Relaxed surfaces of Ca2AlLiSi2 (Pmc21)

Miller indices refer to the conventional cell with roughly a = 4.3 Å, b = 8.1 Å, c = 7.2 Å. A slab's termination, or an adsorbate's site, needn't be the most stable one. Unless it was free, the lattice is the bulk crystal's, which may come from another functional.

A (010) slab (4 Al, 8 Ca, 4 Li and 8 Si atoms), relaxed in r2SCAN:
24
Lattice="4.2882 0 0 0 7.2738 0 0 0 30.0386" pbc="T T F"
Ca 0 0.142 7.62
Si 2.144 1.996 8.242
Li 2.144 4.534 8.577
Al 0 2.641 9.535
Si 0 5.24 9.918
Ca 2.144 0.086 10.519
Ca 2.144 3.699 11.521
Si 0 1.6 12.076
Al 0 6.262 12.42
Li 2.144 1.075 13.487
Si 2.144 5.661 13.769
Ca 0 3.562 14.517
Ca 0 7.199 15.522
Si 2.144 2.024 16.269
Li 2.144 4.712 16.552
Al 0 2.625 17.619
Si 0 5.236 17.962
Ca 2.144 0.062 18.518
Ca 2.144 3.723 19.519
Si 0 1.603 20.12
Al 0 6.278 20.504
Li 2.144 0.897 21.462
Si 2.144 5.633 21.797
Ca 0 3.779 22.419

A (011) slab (4 Al, 8 Ca, 4 Li and 8 Si atoms), relaxed in r2SCAN with the first 12 atoms held:
24
Lattice="4.2882 0 0 0 10.8243 0 0 0 23.9778" pbc="T T F"
Li 2.144 0.104 9.745
Si 0 6.237 9.792
Li 2.144 4.839 10.36
Ca 0 2.542 10.884
Ca 2.144 8.066 11.009
Si 0 10.228 11.081
Si 2.144 3.424 12.93
Ca 0 5.737 12.897
Ca 2.144 0.437 13.02
Al 0 9.094 13.482
Si 2.144 7.687 13.973
Al 0 2.799 14.283
Ca 0 0.791 7.397
Ca 2.144 6.436 7.636
Si 2.144 9.354 7.6
Al 0 4.179 8.274
Si 2.144 2.867 8.441
Al 0 8.78 8.867
Li 2.144 4.99 15.026
Si 0 0.301 15.194
Li 2.144 9.813 15.599
Ca 0 7.219 16.158
Si 0 4.311 16.301
Ca 2.144 2.155 16.495

A (001) slab (4 Al, 8 Ca, 4 Li and 8 Si atoms), relaxed in r2SCAN with the first 10 atoms held:
24
Lattice="4.2882 0 0 0 8.0161 0 0 0 29.4007" pbc="T T F"
Li 2.144 2.462 12.135
Si 0 1.045 12.653
Si 2.144 5.236 13.088
Al 0 6.608 13.669
Ca 0 3.501 14.617
Ca 2.144 0.508 14.784
Li 2.144 5.554 15.771
Si 0 6.972 16.29
Si 2.144 2.78 16.725
Al 0 1.408 17.306
Ca 2.144 0.508 7.657
Li 2.144 5.331 8.454
Si 0 7.025 8.96
Si 2.144 2.753 9.46
Al 0 1.42 10.002
Ca 0 4.509 10.841
Ca 2.144 7.52 11.14
Ca 0 4.492 18.193
Ca 2.144 7.52 18.434
Li 2.144 2.405 19.413
Si 0 1.08 19.925
Si 2.144 5.295 20.621
Al 0 6.722 20.766
Ca 0 3.526 21.659

A (102) slab (8 Al, 16 Ca, 8 Li and 16 Si atoms), relaxed in r2SCAN with the first 24 atoms held:
48
Lattice="8.0161 0 0 0 11.2455 0 0 0 25.0592" pbc="T T F"
Si 6.972 4.589 10.284
Si 1.045 10.212 10.284
Ca 7.508 1.576 10.522
Ca 0.508 7.199 10.522
Al 1.408 3.932 11.059
Al 6.608 9.555 11.059
Li 2.462 0.937 11.275
Li 5.554 6.56 11.275
Ca 4.515 3.319 11.781
Ca 3.501 8.942 11.781
Si 5.236 0.321 12.002
Si 2.78 5.943 12.002
Si 1.045 2.237 13.057
Si 6.972 7.86 13.057
Ca 7.508 4.846 13.295
Ca 0.508 10.469 13.295
Al 6.608 1.58 13.832
Al 1.408 7.202 13.832
Li 2.462 4.208 14.049
Li 5.554 9.83 14.049
Ca 3.501 0.967 14.555
Ca 4.515 6.589 14.555
Si 5.236 3.591 14.776
Si 2.78 9.214 14.776
Si 7.121 1.226 7.576
Ca 0.552 3.848 7.628
Si 0.895 6.849 7.576
Ca 7.464 9.471 7.628
Al 1.337 0.758 8.445
Li 5.509 3.209 8.381
Al 6.679 6.381 8.445
Li 2.507 8.832 8.381
Ca 4.585 0.146 8.954
Ca 3.431 5.769 8.954
Si 2.839 2.708 9.221
Si 5.178 8.331 9.221
Si 1.016 5.546 15.914
Si 7 11.169 15.914
Ca 0.491 2.536 16.14
Ca 7.525 8.159 16.14
Al 6.549 5.142 16.413
Al 1.467 10.765 16.413
Li 5.435 1.735 16.837
Li 2.581 7.358 16.837
Ca 3.474 4.247 17.326
Ca 4.542 9.87 17.326
Si 2.884 1.179 17.424
Si 5.132 6.802 17.424
